Relaxed structures from a DFT study of these cases:
- the reaction Sn* + 4 F* + SiCl4(g) → Sn vacancy + SnF3Cl(g) + SiFCl3(g) at a top Sn atom (originally bonded to 6 F) on SnF4(001)
- the etch reaction SnF4(s) + HCl(g) → SnF3Cl(g) + HF(g) of bulk SnF4 (I4/mmm)
- the reaction Sn* + F* + SiCl4(g) → SnCl* + SiFCl3(g) at a top Sn atom (originally bonded to 6 F) on SnF4(001)
- the reaction Sn* + F* + HCl(g) → SnCl* + HF(g) at a top Sn atom (originally bonded to 6 F) on SnF4(001)
- the reaction Sn* + 4 F* + HCl(g) → Sn vacancy + SnF3Cl(g) + HF(g) at a top Sn atom (originally bonded to 6 F) on SnF4(001)
- the reaction SnCl* + 3 F* → Sn vacancy + SnF3Cl(g) at a top Sn atom (originally bonded to 6 F) on SnF4(001)
- the reaction Sn* + 4 F* → Sn vacancy + SnF4(g) at a top Sn atom (originally bonded to 6 F) on SnF4(001)
- a top Sn atom (originally bonded to 6 F) carrying 1 Cl (the surface has 1 F fewer) on SnF4(001)

They can include metastable forms and reference structures, such as a clean host or a free molecule. Learned potentials proposed many of the starting structures, and made any amorphous part.

A slab (120 F and 30 Sn atoms), relaxed in r2SCAN+rVV10 with the first 40 atoms held:
150
Lattice="12.8433 0 0 0.0001 12.8432 0 0 0 30" pbc="T T F"
F 6.421 -0.001 6
F 2.568 1.284 6
F 11.558 2.568 6
F 7.705 3.852 6
F 3.853 5.136 6
F 0 6.421 6
F 8.99 7.705 6
F 5.137 8.99 6
F 1.284 10.274 6
F 10.274 11.558 6
Sn 6.421 -0.001 7.871
F 4.495 0.642 7.851
F 10.916 0.641 7.852
Sn 2.568 1.284 7.872
F 0.641 1.926 7.852
F 7.064 1.926 7.851
Sn 11.558 2.568 7.872
F 3.21 3.21 7.852
F 9.632 3.211 7.852
Sn 7.705 3.852 7.872
F 5.779 4.495 7.852
F 12.201 4.494 7.852
Sn 3.852 5.137 7.872
F 1.926 5.779 7.852
F 8.348 5.779 7.852
Sn -0.001 6.421 7.871
F 4.495 7.063 7.851
F 10.916 7.063 7.852
Sn 8.99 7.705 7.872
F 0.642 8.347 7.852
F 7.063 8.348 7.852
Sn 5.137 8.989 7.872
F 3.21 9.632 7.852
F 9.633 9.632 7.852
Sn 1.284 10.274 7.872
F 5.779 10.916 7.852
F 12.201 10.916 7.852
Sn 10.274 11.558 7.872
F 1.927 12.2 7.852
F 8.348 12.2 7.852
F 0 0 9.815
F 6.421 -0.001 9.761
F 2.568 1.283 9.761
F 8.99 1.284 9.815
F 5.137 2.568 9.816
F 11.558 2.569 9.761
F 1.285 3.852 9.816
F 7.705 3.852 9.761
F 3.852 5.137 9.761
F 10.274 5.137 9.815
F -0.001 6.421 9.761
F 6.421 6.421 9.816
F 2.567 7.705 9.816
F 8.99 7.706 9.761
F 5.136 8.99 9.761
F 11.559 8.99 9.815
F 1.284 10.274 9.761
F 7.706 10.274 9.816
F 3.854 11.559 9.816
F 10.274 11.558 9.761
Sn 0 0 11.705
F 4.495 0.642 11.706
F 10.917 0.642 11.706
Sn 8.99 1.284 11.705
F 0.641 1.926 11.706
F 7.063 1.926 11.706
Sn 5.137 2.568 11.705
F 3.21 3.21 11.707
F 9.632 3.211 11.706
Sn 1.284 3.853 11.705
F 5.779 4.495 11.706
F 12.201 4.494 11.706
Sn 10.274 5.137 11.705
F 1.926 5.779 11.706
F 8.348 5.779 11.706
Sn 6.421 6.421 11.706
F 4.495 7.063 11.706
F 10.916 7.063 11.707
Sn 2.568 7.705 11.706
F 0.642 8.347 11.706
F 7.063 8.348 11.706
Sn 11.559 8.99 11.705
F 3.21 9.632 11.706
F 9.632 9.632 11.705
Sn 7.706 10.274 11.705
F 5.78 10.917 11.706
F 12.201 10.916 11.706
Sn 3.853 11.558 11.706
F 1.926 12.2 11.706
F 8.348 12.2 11.705
F 0 0 13.595
F 6.421 -0.001 13.65
F 8.99 1.284 13.595
F 5.137 2.568 13.595
F 11.559 2.57 13.65
F 1.284 3.852 13.595
F 7.705 3.853 13.649
F 10.274 5.136 13.595
F 6.421 6.421 13.596
F 2.568 7.705 13.596
F 8.99 7.706 13.649
F 11.559 8.99 13.595
F 7.706 10.274 13.595
F 3.853 11.559 13.595
F 10.274 11.558 13.649
F 2.567 1.283 13.65
F 3.852 5.138 13.65
F 0 6.42 13.65
F 5.137 8.989 13.651
F 1.285 10.275 13.65
Sn 6.421 0 15.539
Sn 2.568 1.284 15.54
Sn 11.559 2.568 15.539
Sn 7.706 3.853 15.539
Sn 3.853 5.137 15.54
Sn 0 6.421 15.54
Sn 8.99 7.705 15.539
Sn 5.137 8.99 15.54
Sn 1.284 10.274 15.54
Sn 10.274 11.559 15.539
F 4.495 0.642 15.56
F 10.917 0.642 15.556
F 0.642 1.926 15.559
F 7.064 1.926 15.559
F 3.21 3.211 15.558
F 9.632 3.211 15.558
F 5.779 4.494 15.559
F 12.202 4.494 15.56
F 1.926 5.779 15.56
F 8.348 5.779 15.559
F 4.495 7.063 15.561
F 10.916 7.063 15.557
F 0.642 8.348 15.557
F 7.064 8.348 15.56
F 3.211 9.632 15.561
F 9.632 9.632 15.561
F 5.779 10.916 15.56
F 12.201 10.917 15.557
F 1.927 12.201 15.561
F 8.348 12.2 15.559
F 6.421 -0.001 17.411
F 2.569 1.286 17.411
F 11.556 2.567 17.411
F 7.706 3.854 17.41
F 3.853 5.135 17.411
F 12.84 6.423 17.411
F 8.991 7.705 17.41
F 5.138 8.99 17.412
F 1.281 10.274 17.411
F 10.276 11.56 17.41

A slab (1 Cl, 119 F and 30 Sn atoms), relaxed in r2SCAN+rVV10 with the first 40 atoms held:
150
Lattice="12.8433 0 0 0.0001 12.8432 0 0 0 30" pbc="T T F"
F 6.421 -0.001 6
F 2.568 1.284 6
F 11.558 2.568 6
F 7.705 3.852 6
F 3.853 5.136 6
F 0 6.421 6
F 8.99 7.705 6
F 5.137 8.99 6
F 1.284 10.274 6
F 10.274 11.558 6
Sn 6.421 -0.001 7.871
F 4.495 0.642 7.851
F 10.916 0.641 7.852
Sn 2.568 1.284 7.872
F 0.641 1.926 7.852
F 7.064 1.926 7.851
Sn 11.558 2.568 7.872
F 3.21 3.21 7.852
F 9.632 3.211 7.852
Sn 7.705 3.852 7.872
F 5.779 4.495 7.852
F 12.201 4.494 7.852
Sn 3.852 5.137 7.872
F 1.926 5.779 7.852
F 8.348 5.779 7.852
Sn -0.001 6.421 7.871
F 4.495 7.063 7.851
F 10.916 7.063 7.852
Sn 8.99 7.705 7.872
F 0.642 8.347 7.852
F 7.063 8.348 7.852
Sn 5.137 8.989 7.872
F 3.21 9.632 7.852
F 9.633 9.632 7.852
Sn 1.284 10.274 7.872
F 5.779 10.916 7.852
F 12.201 10.916 7.852
Sn 10.274 11.558 7.872
F 1.927 12.2 7.852
F 8.348 12.2 7.852
F 0 -0.001 9.812
F 6.421 -0.001 9.761
F 2.57 1.283 9.761
F 8.984 1.281 9.818
F 5.139 2.562 9.818
F 11.557 2.568 9.761
F 1.283 3.852 9.812
F 7.705 3.851 9.761
F 3.852 5.135 9.761
F 10.274 5.138 9.812
F 0 6.421 9.761
F 6.422 6.421 9.812
F 2.568 7.704 9.813
F 8.99 7.707 9.761
F 5.137 8.991 9.761
F 11.56 8.99 9.813
F 1.285 10.274 9.761
F 7.703 10.279 9.819
F 3.858 11.561 9.819
F 10.273 11.558 9.761
Sn -0.001 0 11.702
F 4.501 0.64 11.719
F 10.917 0.64 11.7
Sn 8.99 1.284 11.708
F 0.638 1.927 11.7
F 7.061 1.92 11.719
Sn 5.136 2.568 11.708
F 3.209 3.21 11.7
F 9.632 3.212 11.7
Sn 1.283 3.853 11.702
F 5.78 4.495 11.7
F 12.2 4.496 11.702
Sn 10.273 5.138 11.702
F 1.925 5.779 11.702
F 8.349 5.783 11.7
Sn 6.421 6.421 11.702
F 4.494 7.06 11.7
F 10.918 7.064 11.703
Sn 2.568 7.705 11.703
F 0.642 8.346 11.703
F 7.062 8.347 11.701
Sn 11.559 8.99 11.703
F 3.211 9.63 11.701
F 9.633 9.632 11.701
Sn 7.706 10.274 11.709
F 5.781 10.922 11.719
F 12.204 10.915 11.701
Sn 3.853 11.558 11.708
F 1.926 12.201 11.7
F 8.342 12.203 11.719
F -0.001 -0.001 13.592
F 2.551 1.287 13.636
F 9.008 1.293 13.597
F 5.128 2.586 13.596
F 11.565 2.571 13.644
F 1.283 3.855 13.592
F 7.712 3.87 13.636
F 3.849 5.144 13.644
F 10.277 5.138 13.593
F 0.001 6.421 13.648
F 6.421 6.421 13.592
F 2.566 7.704 13.593
F 8.993 7.7 13.645
F 5.132 8.972 13.639
F 11.559 8.988 13.593
F 1.279 10.27 13.645
F 7.714 10.256 13.597
F 3.835 11.549 13.597
F 10.29 11.553 13.637
F 6.422 12.841 13.725
F 4.481 0.643 15.532
Sn 2.562 1.284 15.526
F 7.066 1.939 15.531
Sn 11.556 2.57 15.533
F 3.204 3.21 15.55
Sn 7.705 3.858 15.526
Sn 3.851 5.133 15.533
Sn 0 6.421 15.537
Sn 8.992 7.708 15.534
Sn 5.137 8.983 15.529
Sn 1.287 10.272 15.534
F 5.777 10.902 15.535
Sn 10.28 11.558 15.527
F 8.361 12.198 15.535
Sn 6.421 -0.001 15.618
F 10.925 0.641 15.554
F 0.639 1.929 15.565
F 9.633 3.217 15.553
F 5.781 4.503 15.553
F 12.202 4.494 15.56
F 1.926 5.779 15.562
F 8.352 5.781 15.566
F 4.49 7.06 15.568
F 10.917 7.063 15.56
F 0.642 8.347 15.562
F 7.062 8.338 15.557
F 3.21 9.626 15.556
F 9.638 9.631 15.555
F 12.203 10.911 15.565
F 1.917 12.202 15.556
F 2.579 1.282 17.4
F 11.548 2.567 17.405
F 7.7 3.842 17.4
F 3.854 5.121 17.405
F 12.842 6.42 17.409
F 8.991 7.715 17.407
F 5.142 8.998 17.402
F 1.293 10.275 17.407
F 10.267 11.564 17.401
Cl 6.42 0.003 17.884

A slab (116 F and 29 Sn atoms), relaxed in r2SCAN+rVV10 with the first 40 atoms held:
145
Lattice="12.8433 0 0 0.0001 12.8432 0 0 0 30" pbc="T T F"
F 6.421 -0.001 6
F 2.568 1.284 6
F 11.558 2.568 6
F 7.705 3.852 6
F 3.853 5.136 6
F 0 6.421 6
F 8.99 7.705 6
F 5.137 8.99 6
F 1.284 10.274 6
F 10.274 11.558 6
Sn 6.421 -0.001 7.871
F 4.495 0.642 7.851
F 10.916 0.641 7.852
Sn 2.568 1.284 7.872
F 0.641 1.926 7.852
F 7.064 1.926 7.851
Sn 11.558 2.568 7.872
F 3.21 3.21 7.852
F 9.632 3.211 7.852
Sn 7.705 3.852 7.872
F 5.779 4.495 7.852
F 12.201 4.494 7.852
Sn 3.852 5.137 7.872
F 1.926 5.779 7.852
F 8.348 5.779 7.852
Sn -0.001 6.421 7.871
F 4.495 7.063 7.851
F 10.916 7.063 7.852
Sn 8.99 7.705 7.872
F 0.642 8.347 7.852
F 7.063 8.348 7.852
Sn 5.137 8.989 7.872
F 3.21 9.632 7.852
F 9.633 9.632 7.852
Sn 1.284 10.274 7.872
F 5.779 10.916 7.852
F 12.201 10.916 7.852
Sn 10.274 11.558 7.872
F 1.927 12.2 7.852
F 8.348 12.2 7.852
F 6.422 6.42 9.731
F 6.421 0 9.758
F 8.998 1.231 9.848
F 2.564 1.285 9.763
F 5.097 2.526 9.84
F 11.563 2.561 9.761
F 1.297 3.84 9.846
F 7.701 3.836 9.762
F 3.844 5.127 9.759
F 10.294 5.138 9.778
F -0.001 6.421 9.761
F 2.549 7.705 9.776
F 8.998 7.715 9.759
F 5.141 9.005 9.762
F 11.546 9.004 9.846
F 1.279 10.282 9.76
F 7.746 10.315 9.837
F 3.843 11.612 9.849
F 10.279 11.557 9.763
F 0.002 -0.001 9.879
F 9.668 3.2 11.643
F 5.75 4.507 11.627
F 8.354 5.804 11.61
Sn 6.421 6.421 11.62
F 4.487 7.034 11.606
F 7.096 8.334 11.624
F 3.173 9.644 11.639
Sn 8.992 1.287 11.738
F 0.628 1.934 11.74
F 7.038 1.855 11.676
Sn 5.136 2.569 11.729
Sn 1.284 3.851 11.736
F 12.201 4.508 11.712
Sn 10.277 5.139 11.668
F 1.932 5.782 11.7
F 10.909 7.062 11.701
Sn 2.566 7.704 11.666
F 0.641 8.336 11.711
Sn 11.559 8.993 11.735
Sn 7.707 10.273 11.726
F 12.216 10.909 11.74
F 5.806 10.988 11.672
Sn 3.852 11.555 11.738
Sn 0.001 0 11.768
F 4.53 0.629 11.848
F 10.898 0.623 11.777
F 3.222 3.217 11.767
F 9.621 9.628 11.769
F 1.948 12.222 11.782
F 8.313 12.212 11.843
F 7.711 3.911 13.325
F 5.131 8.924 13.31
F 6.422 6.422 13.514
F 0 0.002 13.647
F 8.863 1.444 13.626
F 5.304 2.652 13.616
F 1.296 3.918 13.618
F 10.204 5.125 13.559
F 2.638 7.722 13.557
F 11.547 8.929 13.618
F 7.532 10.193 13.614
F 3.989 11.387 13.626
F 2.562 1.342 13.703
F 11.527 2.583 13.657
F 3.917 5.241 13.673
F 12.841 6.426 13.669
F 8.922 7.608 13.676
F 1.318 10.266 13.657
F 10.28 11.51 13.701
Sn 7.725 3.78 15.196
Sn 5.115 9.078 15.179
F 0.689 1.954 15.535
F 9.646 3.312 15.533
F 12.228 4.496 15.548
F 5.897 4.631 15.513
F 6.941 8.225 15.514
F 0.612 8.357 15.55
F 3.195 9.534 15.535
F 12.154 10.898 15.532
F 4.504 0.679 15.626
F 10.93 0.65 15.585
Sn 2.706 1.279 15.612
Sn 11.618 2.538 15.55
F 3.251 3.31 15.601
Sn 3.902 5.195 15.559
F 8.322 5.631 15.645
F 1.978 5.861 15.604
Sn 12.84 6.427 15.559
F 10.86 6.994 15.606
F 4.521 7.225 15.635
Sn 8.935 7.663 15.561
F 9.591 9.545 15.596
Sn 1.225 10.316 15.55
Sn 10.139 11.575 15.611
F 1.917 12.201 15.582
F 8.341 12.176 15.628
F 7.216 2.458 16.403
F 5.626 10.419 16.364
F 11.508 2.642 17.416
F 4.037 5.292 17.422
F 12.841 6.426 17.43
F 8.802 7.571 17.424
F 1.335 10.214 17.416
F 2.404 1.41 17.466
F 10.445 11.439 17.464

A slab (116 F and 29 Sn atoms), relaxed in r2SCAN+rVV10 with the first 40 atoms held:
145
Lattice="12.8433 0 0 0.0001 12.8432 0 0 0 30" pbc="T T F"
F 6.421 -0.001 6
F 2.568 1.284 6
F 11.558 2.568 6
F 7.705 3.852 6
F 3.853 5.136 6
F 0 6.421 6
F 8.99 7.705 6
F 5.137 8.99 6
F 1.284 10.274 6
F 10.274 11.558 6
Sn 6.421 -0.001 7.871
F 4.495 0.642 7.851
F 10.916 0.641 7.852
Sn 2.568 1.284 7.872
F 0.641 1.926 7.852
F 7.064 1.926 7.851
Sn 11.558 2.568 7.872
F 3.21 3.21 7.852
F 9.632 3.211 7.852
Sn 7.705 3.852 7.872
F 5.779 4.495 7.852
F 12.201 4.494 7.852
Sn 3.852 5.137 7.872
F 1.926 5.779 7.852
F 8.348 5.779 7.852
Sn -0.001 6.421 7.871
F 4.495 7.063 7.851
F 10.916 7.063 7.852
Sn 8.99 7.705 7.872
F 0.642 8.347 7.852
F 7.063 8.348 7.852
Sn 5.137 8.989 7.872
F 3.21 9.632 7.852
F 9.633 9.632 7.852
Sn 1.284 10.274 7.872
F 5.779 10.916 7.852
F 12.201 10.916 7.852
Sn 10.274 11.558 7.872
F 1.927 12.2 7.852
F 8.348 12.2 7.852
F 0.035 0.01 9.799
F 6.417 0.004 9.759
F 2.579 1.285 9.763
F 8.961 1.318 9.839
F 11.557 2.571 9.761
F 1.286 3.843 9.836
F 7.699 3.852 9.763
F 3.857 5.131 9.76
F 10.26 5.121 9.84
F 6.437 6.419 9.811
F 12.84 6.415 9.761
F 2.553 7.695 9.787
F 8.991 7.699 9.76
F 5.133 9 9.762
F 11.565 8.968 9.775
F 1.289 10.272 9.76
F 7.692 10.274 9.778
F 3.855 11.594 9.841
F 10.269 11.56 9.762
F 5.156 2.54 9.893
F 10.926 0.66 11.636
F 9.618 9.599 11.638
F 12.232 10.897 11.618
Sn 8.996 1.285 11.729
F 0.645 1.915 11.73
F 3.214 3.225 11.728
Sn 1.284 3.846 11.727
F 5.79 4.503 11.729
F 12.198 4.482 11.707
Sn 10.275 5.133 11.729
F 1.93 5.781 11.712
F 8.351 5.792 11.73
Sn 6.426 6.42 11.701
F 4.493 7.057 11.655
F 10.925 7.064 11.701
Sn 2.569 7.699 11.677
F 0.64 8.331 11.708
F 7.069 8.361 11.679
Sn 11.562 8.984 11.664
F 3.176 9.639 11.654
Sn 7.71 10.276 11.668
F 5.804 10.975 11.711
Sn 3.849 11.557 11.73
F 1.928 12.2 11.746
F 8.289 12.216 11.665
Sn 0.002 12.84 11.688
F 4.543 0.617 11.823
F 7.058 1.878 11.826
Sn 5.138 2.572 11.782
F 9.617 3.207 11.761
F 10.255 11.504 13.332
F 5.154 9.043 13.429
F 9.048 1.103 13.615
F 11.549 2.512 13.643
F 1.285 3.898 13.61
F 10.321 5.171 13.612
F 6.374 6.522 13.587
F 2.631 7.759 13.569
F 8.966 7.765 13.612
F 11.53 9.049 13.556
F 7.711 10.361 13.573
F 3.882 11.42 13.619
F 12.734 12.742 13.573
F 2.531 1.264 13.675
F 5.107 2.631 13.658
F 7.74 3.887 13.696
F 3.884 5.262 13.727
F 0.01 6.431 13.667
F 1.192 10.264 13.68
Sn 10.217 11.535 15.207
Sn 5.088 9.01 15.302
F 11.001 0.504 15.546
F 0.681 1.892 15.465
Sn 11.619 2.502 15.539
F 8.339 5.767 15.485
Sn 8.952 7.652 15.499
F 6.989 8.346 15.497
F 9.706 9.604 15.489
F 4.433 0.5 15.632
Sn 2.685 1.225 15.585
F 3.184 3.247 15.603
F 9.726 3.2 15.565
Sn 7.712 3.72 15.604
F 12.251 4.449 15.591
F 5.805 4.586 15.628
Sn 3.876 5.122 15.612
F 1.96 5.862 15.588
Sn 12.833 6.387 15.556
F 10.894 7.041 15.566
F 0.549 8.355 15.554
F 3.141 9.503 15.558
Sn 1.218 10.267 15.567
F 1.791 12.169 15.581
F 7.126 1.923 15.667
F 4.524 7.177 15.748
F 12.038 10.893 15.708
F 8.814 11.97 16.356
F 5.484 10.28 16.606
F 2.358 1.331 17.438
F 11.614 2.41 17.409
F 7.853 4.09 17.447
F 12.825 6.424 17.427
F 8.906 7.809 17.363
F 1.219 10.205 17.437
F 3.837 5.235 17.479

A slab (116 F and 29 Sn atoms), relaxed in r2SCAN+rVV10 with the first 40 atoms held:
145
Lattice="12.8433 0 0 0.0001 12.8432 0 0 0 30" pbc="T T F"
F 6.421 -0.001 6
F 2.568 1.284 6
F 11.558 2.568 6
F 7.705 3.852 6
F 3.853 5.136 6
F 0 6.421 6
F 8.99 7.705 6
F 5.137 8.99 6
F 1.284 10.274 6
F 10.274 11.558 6
Sn 6.421 -0.001 7.871
F 4.495 0.642 7.851
F 10.916 0.641 7.852
Sn 2.568 1.284 7.872
F 0.641 1.926 7.852
F 7.064 1.926 7.851
Sn 11.558 2.568 7.872
F 3.21 3.21 7.852
F 9.632 3.211 7.852
Sn 7.705 3.852 7.872
F 5.779 4.495 7.852
F 12.201 4.494 7.852
Sn 3.852 5.137 7.872
F 1.926 5.779 7.852
F 8.348 5.779 7.852
Sn -0.001 6.421 7.871
F 4.495 7.063 7.851
F 10.916 7.063 7.852
Sn 8.99 7.705 7.872
F 0.642 8.347 7.852
F 7.063 8.348 7.852
Sn 5.137 8.989 7.872
F 3.21 9.632 7.852
F 9.633 9.632 7.852
Sn 1.284 10.274 7.872
F 5.779 10.916 7.852
F 12.201 10.916 7.852
Sn 10.274 11.558 7.872
F 1.927 12.2 7.852
F 8.348 12.2 7.852
F 0 0 9.731
F 6.421 0 9.758
F 2.584 1.28 9.762
F 8.947 1.322 9.839
F 5.19 2.575 9.849
F 11.549 2.576 9.759
F 1.284 3.871 9.778
F 7.707 3.856 9.763
F 3.86 5.142 9.76
F 10.261 5.125 9.845
F 0 6.421 9.761
F 2.582 7.718 9.845
F 8.982 7.701 9.76
F 5.136 8.986 9.763
F 11.56 8.97 9.777
F 1.294 10.266 9.759
F 7.653 10.268 9.849
F 3.896 11.52 9.839
F 10.259 11.562 9.762
F 6.422 6.421 9.878
Sn 0 0 11.621
F 10.929 0.671 11.625
F 0.614 1.933 11.609
F 3.222 3.247 11.642
F 9.622 9.596 11.64
F 12.229 10.909 11.608
F 1.914 12.171 11.625
F 4.569 0.615 11.678
Sn 8.992 1.286 11.728
Sn 5.134 2.57 11.738
Sn 1.283 3.855 11.668
F 12.203 4.488 11.7
Sn 10.273 5.137 11.735
F 1.915 5.779 11.711
F 8.355 5.792 11.74
F 4.488 7.049 11.739
F 10.929 7.063 11.711
Sn 2.571 7.705 11.735
F 0.64 8.353 11.7
Sn 11.561 8.987 11.666
Sn 7.709 10.273 11.739
Sn 3.852 11.557 11.728
F 8.274 12.228 11.678
F 7.053 1.892 11.845
F 9.639 3.198 11.766
F 5.799 4.475 11.779
Sn 6.422 6.421 11.767
F 7.045 8.368 11.778
F 3.205 9.644 11.767
F 5.791 10.95 11.848
F 2.509 1.291 13.32
F 10.336 11.554 13.318
F -0.001 0 13.515
F 9.075 1.117 13.615
F 4.973 2.44 13.627
F 1.298 3.784 13.558
F 10.338 5.123 13.617
F 6.422 6.421 13.646
F 2.506 7.717 13.617
F 11.545 9.059 13.557
F 7.875 10.402 13.627
F 3.767 11.727 13.616
F 11.66 2.501 13.676
F 7.758 3.856 13.702
F 3.842 5.106 13.658
F 0.001 6.419 13.668
F 9.001 7.737 13.656
F 5.086 8.981 13.699
F 1.182 10.339 13.673
Sn 2.649 1.304 15.19
Sn 10.194 11.535 15.188
F 11.04 0.52 15.517
F 3.113 3.224 15.534
F 8.372 5.732 15.531
F 1.931 5.808 15.549
F 10.913 7.032 15.547
F 4.473 7.112 15.539
Sn 8.955 7.645 15.549
F 9.738 9.612 15.532
F 1.796 12.32 15.512
F 0.796 1.899 15.642
F 7.097 1.918 15.631
Sn 11.609 2.515 15.562
F 9.726 3.172 15.6
Sn 7.696 3.717 15.611
F 12.277 4.439 15.606
F 5.775 4.505 15.584
Sn 3.889 5.197 15.551
Sn 0 6.42 15.558
F 7.069 8.338 15.583
F 0.565 8.401 15.604
Sn 5.149 9.129 15.608
F 3.117 9.67 15.594
Sn 1.234 10.325 15.559
F 5.745 10.929 15.616
F 12.048 10.944 15.641
F 3.977 0.791 16.39
F 8.857 12.034 16.383
F 11.704 2.378 17.425
F 3.786 5.086 17.417
F 0 6.421 17.429
F 9.056 7.755 17.415
F 1.144 10.46 17.422
F 7.827 4.026 17.464
F 5.02 8.836 17.463

A slab (116 F and 29 Sn atoms), relaxed in r2SCAN+rVV10 with the first 40 atoms held:
145
Lattice="12.8433 0 0 0.0001 12.8432 0 0 0 30" pbc="T T F"
F 6.421 -0.001 6
F 2.568 1.284 6
F 11.558 2.568 6
F 7.705 3.852 6
F 3.853 5.136 6
F 0 6.421 6
F 8.99 7.705 6
F 5.137 8.99 6
F 1.284 10.274 6
F 10.274 11.558 6
Sn 6.421 -0.001 7.871
F 4.495 0.642 7.851
F 10.916 0.641 7.852
Sn 2.568 1.284 7.872
F 0.641 1.926 7.852
F 7.064 1.926 7.851
Sn 11.558 2.568 7.872
F 3.21 3.21 7.852
F 9.632 3.211 7.852
Sn 7.705 3.852 7.872
F 5.779 4.495 7.852
F 12.201 4.494 7.852
Sn 3.852 5.137 7.872
F 1.926 5.779 7.852
F 8.348 5.779 7.852
Sn -0.001 6.421 7.871
F 4.495 7.063 7.851
F 10.916 7.063 7.852
Sn 8.99 7.705 7.872
F 0.642 8.347 7.852
F 7.063 8.348 7.852
Sn 5.137 8.989 7.872
F 3.21 9.632 7.852
F 9.633 9.632 7.852
Sn 1.284 10.274 7.872
F 5.779 10.916 7.852
F 12.201 10.916 7.852
Sn 10.274 11.558 7.872
F 1.927 12.2 7.852
F 8.348 12.2 7.852
F 0.028 0.005 9.8
F 6.416 0.005 9.759
F 2.573 1.283 9.762
F 8.974 1.305 9.835
F 5.144 2.556 9.849
F 11.564 2.57 9.762
F 7.703 3.849 9.763
F 1.283 3.851 9.833
F 3.846 5.126 9.761
F 10.269 5.133 9.846
F 6.436 6.407 9.799
F 12.841 6.424 9.762
F 2.537 7.701 9.797
F 8.999 7.702 9.761
F 5.128 8.99 9.762
F 11.57 8.985 9.821
F 1.279 10.278 9.76
F 7.735 10.266 9.784
F 3.829 11.575 9.795
F 10.281 11.563 9.762
F 4.481 7.027 11.636
F 5.801 10.943 11.612
Sn 0.006 0.003 11.688
F 10.925 0.659 11.66
Sn 8.996 1.287 11.726
F 0.676 1.915 11.735
Sn 5.138 2.568 11.739
F 3.198 3.178 11.733
Sn 1.283 3.854 11.723
F 5.77 4.496 11.713
F 12.204 4.5 11.724
Sn 10.272 5.141 11.736
F 1.915 5.785 11.718
F 8.344 5.785 11.725
Sn 6.421 6.414 11.689
F 10.931 7.071 11.722
Sn 2.57 7.699 11.687
F 7.075 8.342 11.666
Sn 11.563 8.992 11.711
F 3.151 9.643 11.672
F 9.633 9.638 11.697
Sn 7.709 10.268 11.675
F 12.235 10.912 11.692
Sn 3.858 11.548 11.683
F 1.937 12.202 11.748
F 8.306 12.211 11.7
F 4.507 0.626 11.757
F 7.053 1.878 11.771
F 9.631 3.213 11.75
F 0.657 8.376 11.758
F 5.117 8.967 13.436
F 10.228 11.572 13.525
F 12.754 0.008 13.572
F 9.015 1.204 13.612
F 5.111 2.546 13.618
F 1.3 3.856 13.609
F 10.31 5.179 13.617
F 6.328 6.477 13.574
F 2.657 7.717 13.577
F 8.956 7.747 13.622
F 11.549 9.071 13.597
F 7.623 10.328 13.567
F 4.03 11.438 13.556
F 11.6 2.589 13.701
F 7.686 3.903 13.688
F 3.802 5.097 13.726
F 0.033 6.519 13.717
F 2.555 0.98 13.901
F 1.298 10.546 13.93
Sn 5.017 8.8 15.306
Sn 10.33 11.541 15.403
F 11.044 0.592 15.549
F 8.358 5.757 15.5
Sn 8.934 7.669 15.514
F 6.931 8.178 15.508
F 9.541 9.661 15.48
Sn 11.553 2.643 15.592
F 3.243 2.935 15.597
F 9.643 3.218 15.561
Sn 7.642 3.741 15.595
F 5.73 4.539 15.617
F 12.149 4.608 15.641
Sn 3.759 4.89 15.604
F 1.905 5.758 15.602
Sn 0.018 6.563 15.609
F 10.907 7.161 15.592
F 0.648 8.504 15.646
F 7.038 1.942 15.667
F 0.702 2.227 15.685
F 3.11 9.286 15.656
Sn 2.316 0.996 15.774
F 4.466 6.966 15.763
Sn 1.398 10.51 15.814
F 12.007 10.671 15.905
F 3.027 11.89 15.859
F 0.761 12.525 16.021
F 5.489 10.139 16.527
F 9.132 11.986 16.765
F 7.77 4.081 17.445
F 8.896 7.805 17.381
F 11.517 2.515 17.46
F 3.699 4.951 17.473
F 0.019 6.54 17.48
F 2.733 1.209 17.583
F 1.376 10.291 17.667

A molecule (1 Cl, 3 F and 1 Sn atoms), relaxed in r2SCAN+rVV10:
5
pbc="F F F"
Sn -0.018 0.022 -0.018
F 1.089 1.04 -1.16
F -1.312 -0.817 -1.105
F -0.935 1.241 1.095
Cl 1.176 -1.486 1.187
